Relaxed structures from a DFT study of an adlayer of N(CH3)2 on Al/Sc-terminated Al3Sc(111)

They can include metastable forms and reference structures, such as a clean host or a free molecule. Learned potentials proposed many of the starting structures, and made any amorphous part.

A slab (Al48C8H24N4Sc16), relaxed in rev-vdW-DF2 with the first 32 atoms held:
100
Lattice="11.5808 0 0 -5.7904 10.0292 0 0 0 25" pbc="T T F"
Sc 0 0 6
Al 2.895 0 6
Sc 5.79 0 6
Al 8.686 0 6
Al -1.448 2.507 6
Al 1.448 2.507 6
Al 4.343 2.507 6
Al 7.238 2.507 6
Sc -2.895 5.015 6
Al 0 5.015 6
Sc 2.895 5.015 6
Al 5.79 5.015 6
Al -4.343 7.522 6
Al -1.448 7.522 6
Al 1.448 7.522 6
Al 4.343 7.522 6
Al 1.448 0.836 8.364
Al 4.343 0.836 8.364
Al 7.238 0.836 8.364
Al 10.133 0.836 8.364
Sc 0 3.343 8.364
Al 2.895 3.343 8.364
Sc 5.79 3.343 8.364
Al 8.686 3.343 8.364
Al -1.448 5.85 8.364
Al 1.448 5.85 8.364
Al 4.343 5.85 8.364
Al 7.238 5.85 8.364
Sc -2.895 8.358 8.364
Al 0 8.358 8.364
Sc 2.895 8.358 8.364
Al 5.79 8.358 8.364
Al 0.017 1.64 10.706
Al 5.808 1.64 10.706
Al 1.462 4.214 10.731
Al 7.253 4.214 10.731
Al -2.878 6.654 10.706
Al 2.912 6.654 10.706
Al -1.433 9.229 10.731
Al 4.357 9.229 10.731
Sc 2.911 1.718 10.759
Sc 8.702 1.718 10.759
Al -1.379 4.152 10.806
Al 4.412 4.152 10.806
Sc 0.016 6.733 10.759
Sc 5.807 6.733 10.759
Al -4.274 9.166 10.806
Al 1.517 9.166 10.806
Al 1.238 2.46 12.987
Al 7.029 2.46 12.987
Al 0.116 5.007 13.047
Al 5.906 5.006 13.046
Al -1.658 7.475 12.987
Al 4.134 7.474 12.987
Al -2.779 10.022 13.047
Al 3.011 10.021 13.047
Sc 2.947 4.86 13.209
Sc 8.737 4.86 13.21
Sc 0.052 9.874 13.21
Sc 5.842 9.875 13.209
Al 4.389 2.368 13.481
Al 10.178 2.368 13.481
Al 1.494 7.383 13.481
Al 7.283 7.383 13.481
N 3.652 3.486 14.969
N 9.443 3.487 14.97
N 0.757 8.5 14.969
N 6.547 8.501 14.97
H 1.912 2.255 15.25
H 7.699 2.261 15.251
H -0.983 7.269 15.25
H 4.803 7.275 15.25
H -0.327 4.559 15.393
H 5.46 4.564 15.393
H -3.222 9.572 15.393
H 2.565 9.578 15.392
C 2.659 2.818 15.833
C 8.449 2.821 15.834
C -0.235 7.832 15.833
C 5.552 7.836 15.834
C -1.164 4.069 15.914
C 4.624 4.071 15.914
C -4.06 9.084 15.915
C 1.729 9.086 15.914
H 2.113 3.558 16.448
H -0.781 8.572 16.449
H 5.009 8.577 16.449
H 3.149 2.097 16.52
H 8.937 2.097 16.518
H 7.906 3.562 16.451
H 0.255 7.111 16.519
H 6.041 7.114 16.52
H -0.735 3.289 16.577
H 5.056 3.293 16.577
H -1.653 4.826 16.557
H 4.133 4.827 16.556
H -3.632 8.305 16.578
H 2.161 8.308 16.577
H -4.548 9.842 16.556
H 1.238 9.841 16.556

A slab (Al48C8H24N4Sc16), relaxed in rev-vdW-DF2 with the first 32 atoms held:
100
Lattice="11.5808 0 0 -5.7904 10.0292 0 0 0 25" pbc="T T F"
Sc 0 0 6
Al 2.895 0 6
Sc 5.79 0 6
Al 8.686 0 6
Al -1.448 2.507 6
Al 1.448 2.507 6
Al 4.343 2.507 6
Al 7.238 2.507 6
Sc -2.895 5.015 6
Al 0 5.015 6
Sc 2.895 5.015 6
Al 5.79 5.015 6
Al -4.343 7.522 6
Al -1.448 7.522 6
Al 1.448 7.522 6
Al 4.343 7.522 6
Al 1.448 0.836 8.364
Al 4.343 0.836 8.364
Al 7.238 0.836 8.364
Al 10.133 0.836 8.364
Sc 0 3.343 8.364
Al 2.895 3.343 8.364
Sc 5.79 3.343 8.364
Al 8.686 3.343 8.364
Al -1.448 5.85 8.364
Al 1.448 5.85 8.364
Al 4.343 5.85 8.364
Al 7.238 5.85 8.364
Sc -2.895 8.358 8.364
Al 0 8.358 8.364
Sc 2.895 8.358 8.364
Al 5.79 8.358 8.364
Sc 2.827 1.662 10.749
Sc 8.617 1.662 10.75
Al -1.517 4.207 10.725
Al 1.435 4.195 10.723
Al 4.274 4.207 10.725
Al 7.225 4.195 10.723
Sc 0.068 6.686 10.746
Sc 5.858 6.686 10.746
Al -4.339 9.21 10.72
Al -1.376 9.217 10.724
Al 1.451 9.21 10.72
Al 4.414 9.217 10.724
Al -0.038 1.766 10.825
Al 5.752 1.766 10.825
Al -2.858 6.781 10.826
Al 2.933 6.781 10.827
Al -0.117 4.875 13.003
Al 5.673 4.875 13.003
Al -2.792 9.878 12.993
Al 2.999 9.878 12.993
Al 4.17 2.622 13.058
Al 9.96 2.623 13.057
Al -1.277 7.622 13.067
Al 4.514 7.622 13.067
Sc 0.094 0.124 13.187
Sc 5.884 0.124 13.187
Sc 2.795 5.14 13.187
Sc 8.586 5.14 13.188
Al 1.402 2.645 13.443
Al 7.192 2.645 13.443
Al -4.306 7.658 13.453
Al 1.485 7.658 13.454
N 0.877 1.431 14.952
N 6.669 1.431 14.953
N 2.011 6.454 14.965
N 7.8 6.454 14.966
H 2.864 0.665 15.231
H 8.656 0.667 15.23
H 0.031 5.676 15.25
H 5.822 5.672 15.251
H -1.008 2.371 15.373
H 4.783 2.369 15.373
H -1.909 7.423 15.384
H 3.885 7.418 15.382
C 1.982 0.975 15.816
C 7.774 0.975 15.815
C 0.913 5.989 15.833
C 6.703 5.987 15.833
C -0.143 1.931 15.894
C 5.647 1.928 15.895
C -2.761 6.961 15.906
C 3.031 6.959 15.905
H 1.669 0.109 16.429
H 7.462 0.108 16.428
H 1.233 5.123 16.443
H 7.025 5.121 16.443
H -0.516 1.108 16.533
H 5.273 1.103 16.531
H 2.31 1.782 16.503
H 8.101 1.782 16.503
H -2.367 6.138 16.532
H 3.422 6.136 16.534
H 0.583 6.792 16.524
H 6.372 6.788 16.525
H 0.273 2.714 16.561
H 6.062 2.709 16.564
H -3.187 7.727 16.586
H 2.608 7.729 16.583

A slab (Al48C8H24N4Sc16), relaxed in rev-vdW-DF2 with the first 32 atoms held:
100
Lattice="11.5808 0 0 -5.7904 10.0292 0 0 0 25" pbc="T T F"
Sc 0 0 6
Al 2.895 0 6
Sc 5.79 0 6
Al 8.686 0 6
Al -1.448 2.507 6
Al 1.448 2.507 6
Al 4.343 2.507 6
Al 7.238 2.507 6
Sc -2.895 5.015 6
Al 0 5.015 6
Sc 2.895 5.015 6
Al 5.79 5.015 6
Al -4.343 7.522 6
Al -1.448 7.522 6
Al 1.448 7.522 6
Al 4.343 7.522 6
Al 1.448 0.836 8.364
Al 4.343 0.836 8.364
Al 7.238 0.836 8.364
Al 10.133 0.836 8.364
Sc 0 3.343 8.364
Al 2.895 3.343 8.364
Sc 5.79 3.343 8.364
Al 8.686 3.343 8.364
Al -1.448 5.85 8.364
Al 1.448 5.85 8.364
Al 4.343 5.85 8.364
Al 7.238 5.85 8.364
Sc -2.895 8.358 8.364
Al 0 8.358 8.364
Sc 2.895 8.358 8.364
Al 5.79 8.358 8.364
Al -0.025 1.673 10.729
Al 1.466 4.23 10.706
Al 4.324 4.165 10.725
Al 7.287 4.171 10.709
Al -2.92 6.687 10.729
Al -1.429 9.244 10.706
Al 1.429 9.179 10.725
Al 4.392 9.186 10.709
Sc 8.65 1.632 10.762
Sc 2.842 1.663 10.761
Al 5.775 1.734 10.819
Al -1.409 4.145 10.813
Sc 5.755 6.647 10.762
Sc -0.053 6.678 10.761
Al 2.88 6.749 10.819
Al -4.304 9.159 10.813
Al 1.368 2.771 13.001
Al 5.972 4.82 13.003
Al -1.527 7.785 13.001
Al 3.077 9.833 13.003
Al 10.17 2.44 13.069
Al 4.284 2.59 13.07
Al -4.305 7.455 13.069
Al 1.388 7.605 13.07
Sc 0.172 0.043 13.21
Sc 5.906 0.14 13.212
Sc -2.724 5.057 13.21
Sc 3.011 5.155 13.212
Al 3.016 0.112 13.46
Al 7.399 2.57 13.453
Al 0.121 5.127 13.461
Al 4.505 7.584 13.453
N 1.716 0.142 14.982
N 6.763 1.436 14.976
N -1.18 5.155 14.983
N 3.867 6.45 14.976
H 8.623 0.384 15.255
H 1.76 2.278 15.255
H 5.722 5.391 15.256
H -1.143 7.291 15.257
H 5.044 2.643 15.406
H -1.015 3.062 15.419
H 2.152 7.663 15.406
H -3.915 8.078 15.419
C 7.802 0.836 15.837
C 1.728 1.344 15.84
C 4.904 5.847 15.838
C -1.172 6.357 15.841
C 5.839 2.087 15.926
C -1.095 4.03 15.936
C 2.943 7.104 15.926
C -3.991 9.046 15.936
H 7.37 0.042 16.476
H 0.823 1.381 16.475
H 2.612 1.35 16.509
H 8.258 1.596 16.503
H 4.468 5.056 16.477
H -2.078 6.39 16.475
H -0.289 6.365 16.51
H 5.363 6.605 16.503
H 5.354 1.333 16.575
H 6.379 2.801 16.581
H -1.995 3.996 16.579
H -0.21 4.136 16.597
H 2.456 6.35 16.573
H 3.486 7.814 16.583
H -4.89 9.016 16.581
H -3.105 9.15 16.596

A slab (Al48C8H24N4Sc16), relaxed in rev-vdW-DF2 with the first 32 atoms held:
100
Lattice="11.5808 0 0 -5.7904 10.0292 0 0 0 25" pbc="T T F"
Sc 0 0 6
Al 2.895 0 6
Sc 5.79 0 6
Al 8.686 0 6
Al -1.448 2.507 6
Al 1.448 2.507 6
Al 4.343 2.507 6
Al 7.238 2.507 6
Sc -2.895 5.015 6
Al 0 5.015 6
Sc 2.895 5.015 6
Al 5.79 5.015 6
Al -4.343 7.522 6
Al -1.448 7.522 6
Al 1.448 7.522 6
Al 4.343 7.522 6
Al 1.448 0.836 8.364
Al 4.343 0.836 8.364
Al 7.238 0.836 8.364
Al 10.133 0.836 8.364
Sc 0 3.343 8.364
Al 2.895 3.343 8.364
Sc 5.79 3.343 8.364
Al 8.686 3.343 8.364
Al -1.448 5.85 8.364
Al 1.448 5.85 8.364
Al 4.343 5.85 8.364
Al 7.238 5.85 8.364
Sc -2.895 8.358 8.364
Al 0 8.358 8.364
Sc 2.895 8.358 8.364
Al 5.79 8.358 8.364
Al -0.03 1.64 10.688
Sc 2.91 1.723 10.746
Sc 8.636 1.705 10.726
Al -2.878 6.633 10.689
Al 2.889 6.663 10.717
Al -4.342 9.234 10.716
Al 1.409 9.223 10.729
Al 5.76 1.668 10.776
Al -1.427 4.177 10.773
Al 1.397 4.177 10.761
Al 4.334 4.191 10.766
Al 7.204 4.169 10.777
Sc -0.004 6.715 10.806
Sc 5.795 6.735 10.754
Al -1.506 9.172 10.834
Al 4.258 9.163 10.809
Al -4.077 7.527 12.94
Al 8.522 0.042 13.027
Al -1.352 2.425 12.98
Al 1.27 2.426 12.988
Al 5.742 4.958 12.963
Al 1.661 7.488 13.019
Al 2.8 0.041 13.07
Al -0.022 4.924 13.246
Sc 2.877 4.864 13.218
Sc 8.683 4.868 13.219
Sc 5.722 9.882 13.176
Sc -0.078 9.906 13.251
Al 4.351 7.376 13.391
Al 4.349 2.435 13.522
Al 7.072 2.468 13.518
Al -1.405 7.346 13.487
N 8.222 3.378 14.912
N 5.011 8.498 14.929
N 3.463 3.483 15.004
N -0.794 8.485 15.004
H 7.405 5.355 15.092
H 1.867 2.06 15.245
H 6.912 7.535 15.197
H 9.287 1.575 15.271
H 1.081 7.471 15.292
H -2.723 9.321 15.411
H 3.079 9.316 15.362
H 5.081 4.79 15.45
C 7.837 4.538 15.72
C 8.943 2.468 15.812
C 2.499 2.742 15.84
C 6.062 7.918 15.786
C 0.262 7.928 15.871
C -1.839 8.939 15.943
C 3.963 8.916 15.881
C 4.338 4.171 15.969
H 9.833 2.963 16.246
H 8.712 4.945 16.261
H 1.826 3.436 16.376
H 5.669 7.083 16.401
H 7.052 4.301 16.461
H -0.14 7.139 16.538
H 3.625 8.062 16.504
H 0.702 8.72 16.506
H 6.466 8.681 16.477
H 3.024 2.119 16.592
H 8.287 2.133 16.641
H 4.87 3.446 16.622
H 3.743 4.836 16.626
H -2.167 8.11 16.604
H 4.348 9.696 16.565
H -1.454 9.753 16.587

A slab (Al48C10H30N5Sc16), relaxed in rev-vdW-DF2 with the first 32 atoms held:
109
Lattice="11.5808 0 0 -5.7904 10.0292 0 0 0 25" pbc="T T F"
Sc 0 0 6
Al 2.895 0 6
Sc 5.79 0 6
Al 8.686 0 6
Al -1.448 2.507 6
Al 1.448 2.507 6
Al 4.343 2.507 6
Al 7.238 2.507 6
Sc -2.895 5.015 6
Al 0 5.015 6
Sc 2.895 5.015 6
Al 5.79 5.015 6
Al -4.343 7.522 6
Al -1.448 7.522 6
Al 1.448 7.522 6
Al 4.343 7.522 6
Al 1.448 0.836 8.364
Al 4.343 0.836 8.364
Al 7.238 0.836 8.364
Al 10.133 0.836 8.364
Sc 0 3.343 8.364
Al 2.895 3.343 8.364
Sc 5.79 3.343 8.364
Al 8.686 3.343 8.364
Al -1.448 5.85 8.364
Al 1.448 5.85 8.364
Al 4.343 5.85 8.364
Al 7.238 5.85 8.364
Sc -2.895 8.358 8.364
Al 0 8.358 8.364
Sc 2.895 8.358 8.364
Al 5.79 8.358 8.364
Al 0.022 1.63 10.691
Sc 2.924 1.731 10.74
Al 5.822 1.667 10.741
Sc 8.707 1.696 10.748
Al 1.428 4.205 10.737
Al -2.89 6.627 10.707
Al 2.905 6.649 10.697
Sc 5.81 6.727 10.733
Al -1.44 9.244 10.747
Al 4.373 9.203 10.717
Al 4.418 4.159 10.797
Al 7.288 4.222 10.799
Sc -0.013 6.738 10.787
Al -4.258 9.171 10.781
Al 1.504 9.161 10.807
Al -1.421 4.163 10.898
Al 1.257 2.433 12.948
Al 5.906 5.005 13.018
Al 4.148 7.446 12.975
Al -1.83 7.525 13
Al 3.042 9.994 12.998
Al 3.016 0.076 13.084
Al 7.088 2.452 13.052
Al 0.08 4.994 13.085
Sc 2.91 4.852 13.172
Sc 5.868 9.822 13.174
Sc 0.055 9.875 13.221
Al 10.23 2.336 13.419
Al 1.514 7.387 13.367
Al 4.445 2.442 13.494
Sc 8.754 4.83 13.747
Al 7.301 7.146 14.229
N 3.481 3.484 14.927
N 0.875 8.472 14.904
N 9.604 3.156 15.129
N 6.376 8.615 15.136
H 1.979 1.998 15.187
H -0.8 7.192 15.168
H 4.876 5.041 15.318
H 2.694 9.514 15.306
H 7.999 1.77 15.363
H 4.63 7.405 15.438
H -0.292 4.413 15.534
H -3.497 9.835 15.556
N 8.012 5.996 15.666
C 2.609 2.673 15.783
H 6.874 4.203 15.763
C -0.054 7.739 15.764
C 1.871 9.016 15.837
C 8.861 2.164 15.923
C 4.199 4.362 15.857
C -0.939 3.674 16.035
C 5.273 8.115 15.984
C -4.474 9.575 15.991
H 0.729 0.477 16.112
H 9.513 1.312 16.202
H -2.515 7.758 16.198
H 4.635 8.95 16.321
H -0.288 2.858 16.409
H 1.939 3.32 16.379
H 3.484 4.98 16.436
C 7.277 4.985 16.424
H 0.479 6.99 16.39
H -0.582 8.431 16.445
H 3.203 2.053 16.487
H 2.311 8.21 16.46
H 1.404 9.751 16.521
H 4.8 3.778 16.582
C -2.877 6.83 16.653
H 8.479 2.603 16.861
H -1.401 4.158 16.915
H 5.664 7.607 16.888
H 6.437 5.423 16.999
H -4.305 9.167 17.005
H -2.014 6.31 17.112
H 7.945 4.502 17.158
H -3.564 7.106 17.477

A slab (Al48C10H30N5Sc16), relaxed in rev-vdW-DF2 with the first 32 atoms held:
109
Lattice="11.5808 0 0 -5.7904 10.0292 0 0 0 25" pbc="T T F"
Sc 0 0 6
Al 2.895 0 6
Sc 5.79 0 6
Al 8.686 0 6
Al -1.448 2.507 6
Al 1.448 2.507 6
Al 4.343 2.507 6
Al 7.238 2.507 6
Sc -2.895 5.015 6
Al 0 5.015 6
Sc 2.895 5.015 6
Al 5.79 5.015 6
Al -4.343 7.522 6
Al -1.448 7.522 6
Al 1.448 7.522 6
Al 4.343 7.522 6
Al 1.448 0.836 8.364
Al 4.343 0.836 8.364
Al 7.238 0.836 8.364
Al 10.133 0.836 8.364
Sc 0 3.343 8.364
Al 2.895 3.343 8.364
Sc 5.79 3.343 8.364
Al 8.686 3.343 8.364
Al -1.448 5.85 8.364
Al 1.448 5.85 8.364
Al 4.343 5.85 8.364
Al 7.238 5.85 8.364
Sc -2.895 8.358 8.364
Al 0 8.358 8.364
Sc 2.895 8.358 8.364
Al 5.79 8.358 8.364
Sc 2.898 1.719 10.647
Al 0.007 1.641 10.714
Sc 8.687 1.676 10.658
Al 2.898 6.628 10.707
Al -2.869 6.657 10.736
Al 4.326 9.2 10.738
Al 5.796 1.651 10.823
Al -1.399 4.157 10.798
Al 1.458 4.176 10.758
Al 4.41 4.15 10.793
Al 7.276 4.203 10.787
Sc -0.002 6.696 10.818
Sc 5.808 6.722 10.758
Al -1.382 9.283 10.791
Al -4.237 9.162 10.854
Al 1.478 9.166 10.915
Al 1.305 2.419 12.974
Al 7.242 2.478 13.039
Al 4.126 7.463 12.961
Al -1.655 7.659 13.002
Al 8.79 0.003 13.104
Al 3.203 0.287 13.079
Al 10.195 2.395 13.087
Al 0.121 4.872 13.138
Al 5.896 4.939 13.077
Sc 2.986 4.798 13.239
Sc 5.84 9.905 13.171
Sc -2.786 4.954 13.405
Al 1.472 7.305 13.449
Al 7.233 7.45 13.352
Sc 0.18 9.918 13.797
Al 4.761 2.377 14.299
N 6.543 8.532 14.896
N 0.877 8.174 15.137
N 3.541 3.63 15.196
H 4.768 7.369 15.217
H -3.21 9.552 15.25
H -0.906 6.985 15.277
H 1.927 2.242 15.421
N -2.418 4.678 15.425
H 7.465 2.534 15.592
H -0.869 3.255 15.635
H 2.717 9.149 15.601
N 5.697 1.333 15.672
H 5.162 4.947 15.651
H 7.615 6.09 15.707
C 5.516 7.952 15.779
C -4.063 9.145 15.811
C -0.073 7.345 15.903
C 2.415 3.063 15.971
C 4.249 4.546 16.118
C 1.975 8.485 16.07
H 1.648 3.833 16.171
C -1.54 3.874 16.249
H 3.996 0.243 16.326
C 6.872 1.948 16.312
C 8.314 5.473 16.296
H 0.43 6.45 16.322
H 4.977 8.748 16.328
H 3.604 5.401 16.4
H 2.495 7.561 16.399
H -4.524 9.972 16.386
H 5.967 7.275 16.532
H -3.664 8.409 16.537
C 4.89 0.726 16.738
H -0.502 7.914 16.747
H 7.541 1.187 16.755
H 2.76 2.664 16.944
H 9.466 3.197 16.918
H -0.91 4.508 16.912
H -2.672 6.158 16.941
H 7.707 4.836 16.976
H 1.585 8.981 16.976
H 6.564 2.631 17.13
H 4.536 4.028 17.054
H -0.323 9.993 17.292
H 4.565 1.479 17.484

A slab (Al48C10H30N5Sc16), relaxed in rev-vdW-DF2 with the first 32 atoms held:
109
Lattice="11.5808 0 0 -5.7904 10.0292 0 0 0 25" pbc="T T F"
Sc 0 0 6
Al 2.895 0 6
Sc 5.79 0 6
Al 8.686 0 6
Al -1.448 2.507 6
Al 1.448 2.507 6
Al 4.343 2.507 6
Al 7.238 2.507 6
Sc -2.895 5.015 6
Al 0 5.015 6
Sc 2.895 5.015 6
Al 5.79 5.015 6
Al -4.343 7.522 6
Al -1.448 7.522 6
Al 1.448 7.522 6
Al 4.343 7.522 6
Al 1.448 0.836 8.364
Al 4.343 0.836 8.364
Al 7.238 0.836 8.364
Al 10.133 0.836 8.364
Sc 0 3.343 8.364
Al 2.895 3.343 8.364
Sc 5.79 3.343 8.364
Al 8.686 3.343 8.364
Al -1.448 5.85 8.364
Al 1.448 5.85 8.364
Al 4.343 5.85 8.364
Al 7.238 5.85 8.364
Sc -2.895 8.358 8.364
Al 0 8.358 8.364
Sc 2.895 8.358 8.364
Al 5.79 8.358 8.364
Al 0.036 1.735 10.73
Sc 8.749 1.726 10.686
Al 4.32 4.187 10.738
Sc 0.074 6.736 10.701
Al -4.337 9.182 10.677
Al -1.397 9.203 10.733
Al 4.344 9.201 10.729
Sc 2.907 1.661 10.775
Al 5.783 1.674 10.812
Al -1.414 4.212 10.841
Al 1.492 4.208 10.783
Al 7.281 4.192 10.751
Al -2.895 6.681 10.81
Al 2.944 6.707 10.787
Sc 5.807 6.687 10.786
Al 1.487 9.23 10.856
Al 7.176 2.491 12.928
Al -1.5 7.507 12.926
Sc 0.021 0.015 12.994
Al 8.791 0.077 13.006
Al 5.725 4.811 12.971
Al 0.049 5.043 12.985
Al -2.997 9.818 12.971
Al 1.391 2.52 13.144
Al 4.326 7.637 13.155
Al 1.585 7.631 13.325
Al -1.328 2.535 13.411
Al 4.258 2.457 13.364
Al 7.13 7.524 13.439
Sc 2.902 5.031 13.474
Sc 8.654 4.997 13.491
Sc -0.034 10.018 13.46
N 4.753 1.449 15.013
N 9.524 3.465 15.023
N 7.714 6.474 15.032
N 0.869 8.479 14.979
H 3.1 0.098 15.255
H 8.009 2.009 15.291
H 5.966 5.264 15.322
H -0.519 6.9 15.264
H 2.331 10.001 15.318
H 6.185 2.968 15.399
H -0.363 4.72 15.391
H -2.358 7.924 15.385
N 2.849 5.052 15.555
C 3.768 0.741 15.849
H 1.704 3.289 15.815
C 5.489 2.321 15.945
C 8.745 2.567 15.883
C -1.085 4.09 15.932
C 6.712 5.836 15.897
H 3.983 6.815 15.857
C -3.088 7.328 15.943
C 0.166 7.528 15.851
C 1.767 9.234 15.869
H 3.122 1.442 16.409
H 9.405 1.835 16.393
C 2.188 4.082 16.405
C 3.497 6.01 16.428
H 0.877 6.856 16.364
H 2.511 8.584 16.363
H 4.794 2.974 16.505
H -0.508 3.321 16.48
H 6.167 6.593 16.489
H -3.754 8.027 16.49
H 4.283 0.098 16.588
H 7.196 5.143 16.613
H -0.422 8.057 16.623
H 6.061 1.728 16.683
H 8.203 3.13 16.666
H -1.601 4.718 16.683
H -2.548 6.724 16.695
H 1.181 9.741 16.659
H 1.416 4.562 17.045
H 2.904 3.602 17.107
H 4.265 5.521 17.066
H 2.774 6.474 17.134

A slab (Al48C10H30N5Sc16), relaxed in rev-vdW-DF2 with the first 32 atoms held:
109
Lattice="11.5808 0 0 -5.7904 10.0292 0 0 0 25" pbc="T T F"
Sc 0 0 6
Al 2.895 0 6
Sc 5.79 0 6
Al 8.686 0 6
Al -1.448 2.507 6
Al 1.448 2.507 6
Al 4.343 2.507 6
Al 7.238 2.507 6
Sc -2.895 5.015 6
Al 0 5.015 6
Sc 2.895 5.015 6
Al 5.79 5.015 6
Al -4.343 7.522 6
Al -1.448 7.522 6
Al 1.448 7.522 6
Al 4.343 7.522 6
Al 1.448 0.836 8.364
Al 4.343 0.836 8.364
Al 7.238 0.836 8.364
Al 10.133 0.836 8.364
Sc 0 3.343 8.364
Al 2.895 3.343 8.364
Sc 5.79 3.343 8.364
Al 8.686 3.343 8.364
Al -1.448 5.85 8.364
Al 1.448 5.85 8.364
Al 4.343 5.85 8.364
Al 7.238 5.85 8.364
Sc -2.895 8.358 8.364
Al 0 8.358 8.364
Sc 2.895 8.358 8.364
Al 5.79 8.358 8.364
Al 0.023 1.629 10.691
Sc 2.924 1.73 10.74
Al 5.823 1.667 10.741
Sc 8.707 1.694 10.748
Al 1.428 4.204 10.737
Al -2.89 6.626 10.707
Al 2.904 6.648 10.697
Sc 5.81 6.726 10.732
Al -1.44 9.243 10.748
Al 4.373 9.201 10.717
Al 4.418 4.158 10.798
Al 7.289 4.222 10.799
Sc -0.013 6.737 10.788
Al -4.258 9.17 10.781
Al 1.504 9.16 10.806
Al -1.421 4.163 10.898
Al 1.258 2.43 12.949
Al 5.907 5.005 13.019
Al 4.149 7.443 12.976
Al -1.831 7.522 13.001
Al 3.043 9.991 12.998
Al 3.017 0.074 13.084
Al 7.089 2.45 13.052
Al 0.08 4.992 13.085
Sc 2.91 4.85 13.173
Sc 5.87 9.819 13.175
Sc 0.056 9.873 13.221
Al 10.232 2.332 13.419
Al 1.515 7.385 13.367
Al 4.445 2.439 13.493
Sc 8.756 4.826 13.75
Al 7.304 7.141 14.235
N 3.482 3.481 14.926
N 0.875 8.47 14.903
N 9.606 3.151 15.13
N 6.378 8.609 15.138
H 1.977 1.997 15.186
H -0.801 7.191 15.167
H 4.883 5.032 15.32
H 2.696 9.509 15.306
H 8.002 1.764 15.362
H 4.632 7.399 15.439
H -0.289 4.407 15.537
H -3.494 9.828 15.558
N 8.016 5.989 15.671
C 2.61 2.67 15.782
H 6.878 4.196 15.764
C -0.055 7.737 15.763
C 1.871 9.012 15.837
C 8.864 2.158 15.923
C 4.204 4.354 15.858
C -0.935 3.667 16.036
C 5.275 8.109 15.985
C -4.471 9.568 15.993
H 0.733 0.471 16.114
H 9.517 1.304 16.201
H -2.512 7.75 16.208
H 4.636 8.944 16.322
H -0.283 2.85 16.407
H 1.942 3.317 16.38
H 3.492 4.974 16.439
C 7.281 4.976 16.427
H 0.477 6.988 16.39
H -0.583 8.43 16.444
H 3.203 2.047 16.484
H 2.311 8.206 16.46
H 1.405 9.748 16.52
H 4.804 3.767 16.582
C -2.874 6.821 16.66
H 8.483 2.594 16.862
H -1.397 4.148 16.918
H 5.665 7.602 16.89
H 6.44 5.412 17.003
H -4.303 9.161 17.007
H -2.011 6.299 17.118
H 7.949 4.492 17.16
H -3.561 7.095 17.485

A slab (Al48C12H36N6Sc16), relaxed in rev-vdW-DF2 with the first 32 atoms held:
118
Lattice="11.5808 0 0 -5.7904 10.0292 0 0 0 25" pbc="T T F"
Sc 0 0 6
Al 2.895 0 6
Sc 5.79 0 6
Al 8.686 0 6
Al -1.448 2.507 6
Al 1.448 2.507 6
Al 4.343 2.507 6
Al 7.238 2.507 6
Sc -2.895 5.015 6
Al 0 5.015 6
Sc 2.895 5.015 6
Al 5.79 5.015 6
Al -4.343 7.522 6
Al -1.448 7.522 6
Al 1.448 7.522 6
Al 4.343 7.522 6
Al 1.448 0.836 8.364
Al 4.343 0.836 8.364
Al 7.238 0.836 8.364
Al 10.133 0.836 8.364
Sc 0 3.343 8.364
Al 2.895 3.343 8.364
Sc 5.79 3.343 8.364
Al 8.686 3.343 8.364
Al -1.448 5.85 8.364
Al 1.448 5.85 8.364
Al 4.343 5.85 8.364
Al 7.238 5.85 8.364
Sc -2.895 8.358 8.364
Al 0 8.358 8.364
Sc 2.895 8.358 8.364
Al 5.79 8.358 8.364
Sc 8.756 1.731 10.689
Al 4.323 4.19 10.723
Al 7.283 4.193 10.727
Sc 0.071 6.746 10.689
Al -4.363 9.204 10.724
Al -1.402 9.207 10.727
Al 0.049 1.707 10.78
Sc 2.913 1.666 10.773
Al 5.787 1.675 10.802
Al -1.403 4.218 10.831
Al 1.484 4.209 10.774
Al -2.898 6.689 10.802
Al 2.944 6.722 10.78
Sc 5.808 6.68 10.774
Al 1.493 9.232 10.831
Al 4.379 9.224 10.774
Al 7.188 2.506 12.907
Al -1.498 7.52 12.906
Al 8.736 0.06 12.968
Al 5.729 4.808 12.955
Al 0.051 5.075 12.967
Al -2.957 9.824 12.956
Al 1.405 2.593 13.089
Al 4.3 7.608 13.089
Al -1.318 2.626 13.329
Al 1.577 7.641 13.329
Sc 0.01 0.03 13.443
Sc 5.759 0.001 13.423
Al 4.256 2.471 13.363
Sc 2.905 5.045 13.443
Sc 8.654 5.015 13.423
Al 7.152 7.487 13.362
N 4.843 1.498 14.993
N 9.496 3.45 14.965
N 7.736 6.512 14.992
N 0.808 8.463 14.965
H 8.073 1.897 15.224
H -0.611 6.905 15.224
H 3.167 0.195 15.285
H 6.267 3.031 15.348
H 6.055 5.215 15.283
H -2.417 8.042 15.349
H -0.496 4.826 15.353
H 2.388 9.847 15.355
N 11.504 0.025 15.52
N 2.82 5.04 15.521
H 1.309 1.581 15.785
C 8.781 2.492 15.817
H 1.426 3.492 15.766
H 4.196 6.604 15.786
C 0.095 7.502 15.816
H 4.311 8.515 15.764
C 3.92 0.755 15.863
C 5.556 2.411 15.903
C -1.226 4.203 15.891
C 6.809 5.773 15.861
C -3.13 7.423 15.903
C 1.661 9.22 15.892
H 9.489 1.794 16.301
H 0.805 6.805 16.3
C 0.695 0.895 16.378
H 4.844 3.085 16.416
C 2.053 4.156 16.368
C 3.586 5.914 16.378
H -3.841 8.098 16.416
C 4.942 9.175 16.367
H 4.471 0.032 16.494
H 3.378 1.435 16.542
H -1.835 4.862 16.54
H 7.358 5.048 16.493
H 6.269 6.455 16.538
H 1.048 9.875 16.541
H 8.215 3.01 16.612
H -0.66 3.525 16.552
H -0.472 8.018 16.612
H 2.231 8.545 16.553
H 6.108 1.85 16.68
H -2.58 6.861 16.68
H 1.37 0.318 17.048
H 0.043 1.498 17.048
H 2.71 3.53 17.013
H 4.263 5.341 17.05
H 2.93 6.514 17.048
H 5.595 8.546 17.012
H 1.394 4.722 17.064
H 4.286 9.745 17.063
